Relaxed surfaces of RuTeS (Pbca)

Miller indices refer to the conventional cell with roughly a = 6.0 Å, b = 6.1 Å, c = 12.0 Å. A slab's termination, or an adsorbate's site, needn't be the most stable one. Unless it was free, the lattice is the bulk crystal's, which may come from another functional.

A (001) slab (8 Ru, 8 S and 8 Te atoms), relaxed in r2SCAN+rVV10:
24
Lattice="6.0401 0 0 0 6.1456 0 0 0 24.7483" pbc="T T F"
Te 3.759 0.046 7.246
Te 5.301 3.119 7.246
Ru 6.034 0.873 8.286
Ru 3.026 3.946 8.286
S 2.205 1.725 8.47
S 0.815 4.797 8.47
S 5.199 1.343 10.218
S 3.861 4.416 10.218
Ru 3.118 2.273 10.756
Ru 5.942 5.346 10.756
Te 0.732 2.958 11.522
Te 2.288 6.031 11.522
Te 3.752 2.958 13.226
Te 5.308 6.031 13.226
Ru 0.098 2.273 13.992
Ru 2.922 5.346 13.992
S 2.179 1.343 14.53
S 0.841 4.416 14.53
S 5.225 1.725 16.279
S 3.835 4.797 16.279
Ru 3.014 0.873 16.462
Ru 0.006 3.946 16.462
Te 0.739 0.046 17.503
Te 2.281 3.119 17.503

A (010) slab (16 Ru, 16 S and 16 Te atoms), relaxed in r2SCAN+rVV10:
48
Lattice="6.0401 0 0 0 12.0669 0 0 0 25.9763" pbc="T T F"
Te 3.768 8.254 7.122
Te 0.748 9.846 7.122
Ru 0.029 7.441 8.018
Ru 3.049 10.659 8.018
S 2.225 0.741 8.139
S 5.245 5.292 8.139
S 2.262 6.845 8.632
S 5.282 11.255 8.632
Ru 0.153 1.345 9.033
Ru 3.173 4.688 9.033
Te 3.769 2.168 9.539
Te 0.749 3.865 9.539
Te 5.337 8.199 10.258
Te 2.317 9.902 10.258
Ru 2.986 7.402 10.95
Ru 6.006 10.698 10.95
S 0.776 0.804 11.099
S 3.796 5.23 11.099
S 0.772 6.809 11.807
S 3.792 11.292 11.807
Ru 2.937 1.444 11.958
Ru 5.957 4.59 11.958
Te 5.308 2.149 12.67
Te 2.288 3.884 12.67
Te 3.752 8.183 13.306
Te 0.732 9.917 13.306
Ru 0.083 7.477 14.018
Ru 3.103 10.623 14.018
S 2.248 0.775 14.169
S 5.268 5.258 14.169
S 2.244 6.837 14.878
S 5.264 11.263 14.878
Ru 0.034 1.369 15.026
Ru 3.054 4.665 15.026
Te 3.723 2.165 15.719
Te 0.703 3.868 15.719
Te 5.291 8.202 16.438
Te 2.271 9.898 16.438
Ru 2.867 7.379 16.943
Ru 5.887 10.721 16.943
S 0.758 0.812 17.344
S 3.778 5.222 17.344
S 0.795 6.775 17.838
S 3.815 11.326 17.838
Ru 2.991 1.408 17.959
Ru 6.011 4.626 17.959
Te 5.292 2.221 18.854
Te 2.272 3.813 18.854

A (101) slab (16 Ru, 16 S and 16 Te atoms), relaxed in r2SCAN+rVV10:
48
Lattice="6.1456 0 0 0 13.4942 0 0 0 24.7144" pbc="T T F"
Te 2.378 7.268 7.106
S 1.768 3.709 7.24
Te 0.033 1.984 7.889
Ru 3.845 3.165 8.01
S 1.775 11.772 7.987
Ru 2.445 9.651 8.12
Te 5.93 6.427 8.391
S 4.576 9.712 8.623
Ru 3.934 11.9 8.943
Ru 2.168 5.228 8.977
Te 3.271 1.093 9.306
S 4.35 4.577 9.554
Te 0.237 12.412 9.884
S 1.314 9.12 10.023
Ru 5.279 8.216 10.269
Ru 0.944 1.412 10.38
S 1.257 3.746 10.669
Te 2.873 7.208 10.653
S 4.913 1.649 11.309
Te 3.383 11.656 11.359
Ru 5.184 4.033 11.629
Ru 1.042 10.691 11.743
Te 5.898 6.492 12.083
S 4.963 9.784 12.087
S 1.89 0.995 12.627
Te 2.825 4.287 12.631
Ru 4.114 0.087 12.972
Ru 2.111 6.746 13.085
S 1.841 9.13 13.405
Te 0.31 12.616 13.355
S 4.33 7.033 14.046
Te 5.946 3.571 14.061
Ru 4.016 9.367 14.335
Ru 2.206 2.563 14.446
S 4.386 1.659 14.691
Te 3.31 11.86 14.831
S 1.277 6.202 15.16
Te 0.198 9.686 15.409
Ru 5.241 5.551 15.737
Ru 0.861 12.373 15.772
S 1.504 1.067 16.092
Te 2.857 4.352 16.324
Ru 5.518 1.127 16.595
Ru 0.772 7.614 16.704
S 4.848 12.501 16.727
Te 3.106 8.794 16.826
S 4.841 7.07 17.474
Te 5.451 3.51 17.609

A (100) slab (16 Ru, 16 S and 16 Te atoms), relaxed in r2SCAN+rVV10:
48
Lattice="6.1456 0 0 0 12.0669 0 0 0 24.985" pbc="T T F"
Te 3.444 3.891 7.163
Te 5.774 9.925 7.163
S 1.972 0.717 7.331
S 1.1 6.751 7.331
Ru 4.063 1.477 8.004
Ru 5.155 7.51 8.004
Ru 1.101 4.626 8.17
Ru 1.972 10.66 8.17
Te 0.352 2.156 8.615
Te 2.721 8.19 8.615
S 4.977 5.241 8.732
S 4.242 11.274 8.732
S 1.915 5.234 10.198
S 1.157 11.267 10.198
Te 3.431 2.161 10.286
Te 5.788 8.195 10.286
Ru 4.132 4.601 10.908
Ru 5.087 10.634 10.908
Ru 1.061 1.422 11.045
Ru 2.011 7.456 11.045
S 4.995 0.793 11.748
Te 0.354 3.88 11.699
S 4.223 6.826 11.748
Te 2.718 9.914 11.699
S 1.922 0.793 13.237
S 1.15 6.826 13.237
Te 3.427 3.88 13.286
Te 5.791 9.914 13.286
Ru 4.134 1.422 13.94
Ru 5.084 7.456 13.94
Ru 1.059 4.601 14.077
Ru 2.014 10.634 14.077
Te 0.358 2.161 14.699
Te 2.715 8.195 14.699
S 4.988 5.234 14.787
S 4.23 11.267 14.787
S 1.904 5.241 16.253
S 1.169 11.274 16.253
Te 3.425 2.156 16.37
Te 5.794 8.19 16.37
Ru 4.174 4.626 16.815
Ru 5.045 10.66 16.815
Ru 0.99 1.477 16.981
Ru 2.083 7.51 16.981
S 5.045 0.717 17.655
S 4.173 6.751 17.655
Te 0.371 3.891 17.822
Te 2.702 9.925 17.822
